Relaxed crystal structures

Na2EuInSb2 (Pmc21), relaxed in r2SCAN+rVV10:
{"group": "Pmc2_1", "cell": {"a": 4.561, "b": 9.098, "c": 8.592}, "sites": [["Na", "2a", 0, 0.1797, 0], ["Na", "2b", 0.5, 0.0836, 0.321], ["Eu", "2a", 0, 0.4429, 0.3984], ["In", "2b", 0.5, 0.3031, 0.7374], ["Sb", "2a", 0, 0.1418, 0.6092], ["Sb", "2b", 0.5, 0.3934, 0.1236]]}

NaTi3Sb5 (P6/mmm), relaxed in r2SCAN+rVV10:
{"group": "P6/mmm", "cell": {"a": 5.605, "c": 8.821}, "sites": [["Na", "1a", 0, 0, 0], ["Ti", "3g", 0.5, 0, 0.5], ["Sb", "1b", 0, 0, 0.5], ["Sb", "4h", "1/3", "2/3", 0.231]]}

NaTa2Sb (P4/nmm), relaxed in r2SCAN+rVV10:
{"group": "P4/nmm", "origin": 2, "cell": {"a": 3.48, "c": 15.039}, "sites": [["Na", "2c", 0.25, 0.25, 0.8959], ["Sb", "2c", 0.25, 0.25, 0.2483], ["Ta", "2c", 0.25, 0.25, 0.6493], ["Ta", "2c", 0.25, 0.25, 0.4487]]}

NaTa2In (P4/nmm), relaxed in r2SCAN+rVV10:
{"group": "P4/nmm", "origin": 2, "cell": {"a": 3.379, "c": 15.454}, "sites": [["Na", "2c", 0.25, 0.25, 0.9056], ["In", "2c", 0.25, 0.25, 0.2376], ["Ta", "2c", 0.25, 0.25, 0.649], ["Ta", "2c", 0.25, 0.25, 0.4482]]}

NaTa2In (P4/nmm), relaxed in PBEsol:
{"group": "P4/nmm", "origin": 2, "cell": {"a": 3.314, "c": 15.947}, "sites": [["Na", "2c", 0.25, 0.25, 0.9062], ["In", "2c", 0.25, 0.25, 0.2373], ["Ta", "2c", 0.25, 0.25, 0.6478], ["Ta", "2c", 0.25, 0.25, 0.4504]]}

NaTa4Sb2 (I4/mmm), relaxed in r2SCAN+rVV10:
{"group": "I4/mmm", "cell": {"a": 3.471, "c": 24.166}, "sites": [["Na", "2a", 0, 0, 0], ["Sb", "4e", 0, 0, 0.4074], ["Ta", "4e", 0, 0, 0.1569], ["Ta", "4e", 0, 0, 0.2822]]}

NaNb4In (P4/nmm), relaxed in r2SCAN+rVV10:
{"group": "P4/nmm", "origin": 2, "cell": {"a": 3.35, "c": 22.183}, "sites": [["Na", "2c", 0.25, 0.25, 0.9327], ["In", "2c", 0.25, 0.25, 0.1697], ["Nb", "2c", 0.25, 0.25, 0.7489], ["Nb", "2c", 0.25, 0.25, 0.3173], ["Nb", "2c", 0.25, 0.25, 0.6101], ["Nb", "2c", 0.25, 0.25, 0.4649]]}

NaNb8In (P4/nmm), relaxed in r2SCAN+rVV10:
{"group": "P4/nmm", "origin": 2, "cell": {"a": 3.319, "c": 35.549}, "sites": [["Na", "2c", 0.25, 0.25, 0.9575], ["In", "2c", 0.25, 0.25, 0.1074], ["Nb", "2c", 0.25, 0.25, 0.8408], ["Nb", "2c", 0.25, 0.25, 0.2012], ["Nb", "2c", 0.25, 0.25, 0.7534], ["Nb", "2c", 0.25, 0.25, 0.2939], ["Nb", "2c", 0.25, 0.25, 0.6612], ["Nb", "2c", 0.25, 0.25, 0.3851], ["Nb", "2c", 0.25, 0.25, 0.5688], ["Nb", "2c", 0.25, 0.25, 0.4769]]}

NaMo8In (P4/nmm), relaxed in r2SCAN+rVV10:
{"group": "P4/nmm", "origin": 2, "cell": {"a": 3.153, "c": 35.141}, "sites": [["Na", "2c", 0.25, 0.25, 0.9553], ["In", "2c", 0.25, 0.25, 0.1139], ["Mo", "2c", 0.25, 0.25, 0.8317], ["Mo", "2c", 0.25, 0.25, 0.2092], ["Mo", "2c", 0.25, 0.25, 0.7449], ["Mo", "2c", 0.25, 0.25, 0.2984], ["Mo", "2c", 0.25, 0.25, 0.6558], ["Mo", "2c", 0.25, 0.25, 0.388], ["Mo", "2c", 0.25, 0.25, 0.5666], ["Mo", "2c", 0.25, 0.25, 0.4774]]}

NaMo8Sb (P4/nmm), relaxed in r2SCAN+rVV10:
{"group": "P4/nmm", "origin": 2, "cell": {"a": 3.165, "c": 34.999}, "sites": [["Na", "2c", 0.25, 0.25, 0.9553], ["Sb", "2c", 0.25, 0.25, 0.1158], ["Mo", "2c", 0.25, 0.25, 0.8333], ["Mo", "2c", 0.25, 0.25, 0.2089], ["Mo", "2c", 0.25, 0.25, 0.7454], ["Mo", "2c", 0.25, 0.25, 0.2979], ["Mo", "2c", 0.25, 0.25, 0.6561], ["Mo", "2c", 0.25, 0.25, 0.3877], ["Mo", "2c", 0.25, 0.25, 0.5666], ["Mo", "2c", 0.25, 0.25, 0.4772]]}

NaNb8In (P4mm), relaxed in r2SCAN+rVV10:
{"group": "P4mm", "cell": {"a": 3.312, "c": 53.415}, "sites": [["Nb", "1a", 0, 0, 0], ["Nb", "1b", 0.5, 0.5, 0.0282], ["Nb", "1a", 0, 0, 0.0583], ["Nb", "1b", 0.5, 0.5, 0.0899], ["Nb", "1a", 0, 0, 0.12], ["Nb", "1b", 0.5, 0.5, 0.1507], ["Nb", "1a", 0, 0, 0.1816], ["Nb", "1b", 0.5, 0.5, 0.2121], ["Nb", "1a", 0, 0, 0.2428], ["Nb", "1b", 0.5, 0.5, 0.2736], ["Nb", "1a", 0, 0, 0.3041], ["Nb", "1b", 0.5, 0.5, 0.3348], ["Nb", "1a", 0, 0, 0.3655], ["Nb", "1b", 0.5, 0.5, 0.3961], ["Nb", "1a", 0, 0, 0.4267], ["Nb", "1b", 0.5, 0.5, 0.4574], ["Nb", "1a", 0, 0, 0.4881], ["Nb", "1b", 0.5, 0.5, 0.5186], ["Nb", "1a", 0, 0, 0.5495], ["Nb", "1b", 0.5, 0.5, 0.5802], ["Nb", "1a", 0, 0, 0.6103], ["Nb", "1b", 0.5, 0.5, 0.642], ["Nb", "1a", 0, 0, 0.6721], ["Nb", "1b", 0.5, 0.5, 0.7004], ["In", "1a", 0, 0, 0.7342], ["Na", "1b", 0.5, 0.5, 0.7779], ["In", "1a", 0, 0, 0.8215], ["Na", "1b", 0.5, 0.5, 0.8653], ["Na", "1a", 0, 0, 0.9224], ["In", "1b", 0.5, 0.5, 0.9657]]}

NaNb8In (Pmma), relaxed in r2SCAN+rVV10:
{"group": "Pmma", "cell": {"a": 4.676, "b": 3.282, "c": 25.274}, "sites": [["Nb", "2e", 0.25, 0, 0.5458], ["Nb", "2e", 0.25, 0, 0.3619], ["Nb", "2e", 0.25, 0, 0.7294], ["Nb", "2e", 0.25, 0, 0.177], ["Nb", "2f", 0.25, 0.5, 0.4542], ["Nb", "2f", 0.25, 0.5, 0.6386], ["Nb", "2f", 0.25, 0.5, 0.2693], ["Nb", "2f", 0.25, 0.5, 0.8182], ["In", "2e", 0.25, 0, 0.913], ["Na", "2f", 0.25, 0.5, 0.0403]]}
